Relaxed structures: P-3m1 Co2AlSi2(11-20) on Im-3m W(110)

2 cells of Co2AlSi2(11-20) on 9 of W(110), with [1-10-1] along [1-1-1]; the film is strained by +3.4% and −0.4% in the plane and −0.8% along its normal. The learned potential PET-MAD placed the film on the substrate, for up to three pairs of terminations. DFT then relaxed up to 6 Å on each side of the interface, with the rest of the substrate held and the rest of the film rigid, and the same atoms of each slab alone.

The interface (12 Al, 24 Co, 24 Si and 54 W atoms), relaxed in r2SCAN+rVV10:
114
Lattice="8.2069 0 0 -2.7356 7.7376 0 0 0 38.4" pbc="T T F"
W 0.913 1.292 7.688
W 3.648 1.292 7.688
W 6.384 1.292 7.688
W 0.001 3.872 7.688
W 2.737 3.872 7.688
W 5.472 3.872 7.688
W -0.911 6.451 7.688
W 1.825 6.451 7.688
W 4.56 6.451 7.688
W 0.001 0.001 9.839
W 2.737 0.001 9.839
W 5.473 0.001 9.839
W -0.911 2.58 9.839
W 1.825 2.58 9.839
W 4.561 2.58 9.839
W -1.823 5.16 9.839
W 0.913 5.16 9.839
W 3.649 5.16 9.839
W 0.912 1.29 12.067
W 3.648 1.29 12.067
W 6.383 1.29 12.067
W 0 3.869 12.067
W 2.736 3.869 12.067
W 5.471 3.869 12.067
W -0.912 6.448 12.067
W 1.824 6.448 12.067
W 4.559 6.448 12.067
W 0 0 14.295
W 2.74 0 14.304
W -0.912 2.58 14.295
W 1.823 2.582 14.303
W 4.555 2.58 14.304
W -1.824 5.159 14.3
W 0.914 5.16 14.296
W 3.645 5.157 14.296
W 2.736 7.736 14.303
W 0.907 1.297 16.523
W 3.647 1.29 16.528
W 6.388 1.283 16.523
W -0.001 3.879 16.525
W 2.732 3.861 16.54
W 5.477 3.861 16.52
W 4.56 6.439 16.525
W -0.918 6.458 16.52
W 1.827 6.458 16.54
W 2.681 0.035 18.724
W 4.614 2.548 18.723
W -0.857 2.61 18.698
W 3.668 5.117 18.726
W 0.892 5.202 18.727
W 5.416 7.708 18.7
W 1.87 2.628 18.813
W -1.822 5.159 18.796
W 2.689 7.692 18.814
Al -0.451 1.297 20.924
Co 6.272 3.278 20.925
Co -1.708 7.05 20.925
Si 2.363 1.337 21.044
Si 4.939 1.253 21.043
Co 3.643 3.256 20.973
Si -0.431 5.049 21.018
Al 2.282 5.166 20.959
Si 4.994 5.281 21.017
Co 0.92 7.072 20.974
Co 0.911 1.272 22.868
Co 6.39 1.32 22.867
Si 2.237 3.176 22.923
Al 5 3.241 22.907
Si -0.437 3.277 22.885
Co 0.921 5.145 22.904
Co 3.643 5.184 22.903
Al -0.436 7.088 22.908
Si 5.001 7.053 22.885
Si 2.327 7.154 22.924
Si 4.975 1.241 24.827
Al -0.453 1.297 24.816
Si 2.325 1.352 24.827
Co 3.649 3.241 24.827
Co 6.38 3.22 24.826
Si -0.501 5.103 24.83
Al 2.283 5.166 24.834
Si 5.066 5.227 24.83
Co -1.816 7.11 24.825
Co 0.915 7.09 24.828
Co 0.91 1.289 26.747
Co 6.391 1.302 26.746
Co 0.92 5.171 26.746
Co 3.646 5.158 26.747
Si 2.248 3.163 26.763
Al 5.017 3.23 26.752
Si -0.421 3.3 26.767
Si 4.984 7.032 26.763
Al -0.454 7.099 26.752
Si 2.314 7.168 26.767
Al -0.454 1.296 28.65
Si 2.315 1.342 28.727
Si 4.98 1.252 28.724
Co 3.667 3.22 28.664
Co 6.366 3.24 28.665
Si -0.491 5.121 28.724
Al 2.281 5.164 28.65
Si 5.05 5.211 28.727
Co -1.805 7.089 28.664
Co 0.894 7.108 28.665
Co 0.869 1.278 30.54
Co 6.428 1.322 30.541
Si 2.175 3.201 30.515
Si -0.351 3.265 30.516
Co 3.604 5.147 30.54
Co 0.957 5.191 30.541
Si 2.385 7.134 30.516
Si 4.911 7.07 30.515
Al 5.02 3.24 30.746
Al -0.451 7.109 30.746

The strained slab of P-3m1 Co2AlSi2(11-20) alone (12 Al, 24 Co and 24 Si atoms), relaxed in r2SCAN+rVV10:
60
Lattice="8.2069 0 0 -2.7356 7.7376 0 0 0 23.04" pbc="T T F"
Al -0.452 1.302 6.564
Al 2.284 5.171 6.564
Si 2.373 1.34 6.787
Si 4.929 1.263 6.788
Co 6.346 3.22 6.756
Co 3.693 3.252 6.755
Si -0.542 5.131 6.788
Si 5.109 5.209 6.787
Co -1.778 7.121 6.755
Co 0.875 7.088 6.756
Co 0.89 1.318 8.641
Co 6.412 1.284 8.64
Si 2.255 3.185 8.589
Si -0.424 3.285 8.589
Co 0.941 5.152 8.64
Co 3.626 5.186 8.641
Si 4.991 7.054 8.589
Si 2.312 7.154 8.589
Al 5.019 3.235 8.651
Al -0.452 7.104 8.651
Si 4.986 1.232 10.547
Si 2.317 1.368 10.547
Si -0.485 5.101 10.547
Si 5.052 5.237 10.547
Al -0.452 1.301 10.56
Co 3.652 3.238 10.558
Co 6.386 3.232 10.559
Al 2.284 5.17 10.56
Co -1.819 7.106 10.558
Co 0.915 7.101 10.559
Co 0.911 1.293 12.474
Co 6.392 1.306 12.474
Si 2.249 3.167 12.491
Al 5.018 3.234 12.48
Si -0.42 3.303 12.495
Co 0.921 5.175 12.474
Co 3.647 5.162 12.474
Si 4.985 7.035 12.491
Al -0.453 7.103 12.48
Si 2.315 7.172 12.495
Al -0.453 1.299 14.378
Co 3.668 3.224 14.392
Co 6.367 3.243 14.393
Al 2.282 5.168 14.378
Co -1.804 7.092 14.392
Co 0.896 7.112 14.393
Si 2.316 1.346 14.454
Si 4.981 1.256 14.452
Si -0.49 5.124 14.452
Si 5.051 5.214 14.454
Si 2.176 3.205 16.242
Si -0.35 3.269 16.243
Si 2.386 7.138 16.243
Si 4.912 7.074 16.242
Co 0.87 1.282 16.268
Co 6.429 1.326 16.269
Co 0.958 5.195 16.269
Co 3.605 5.15 16.268
Al 5.021 3.244 16.474
Al -0.45 7.113 16.474
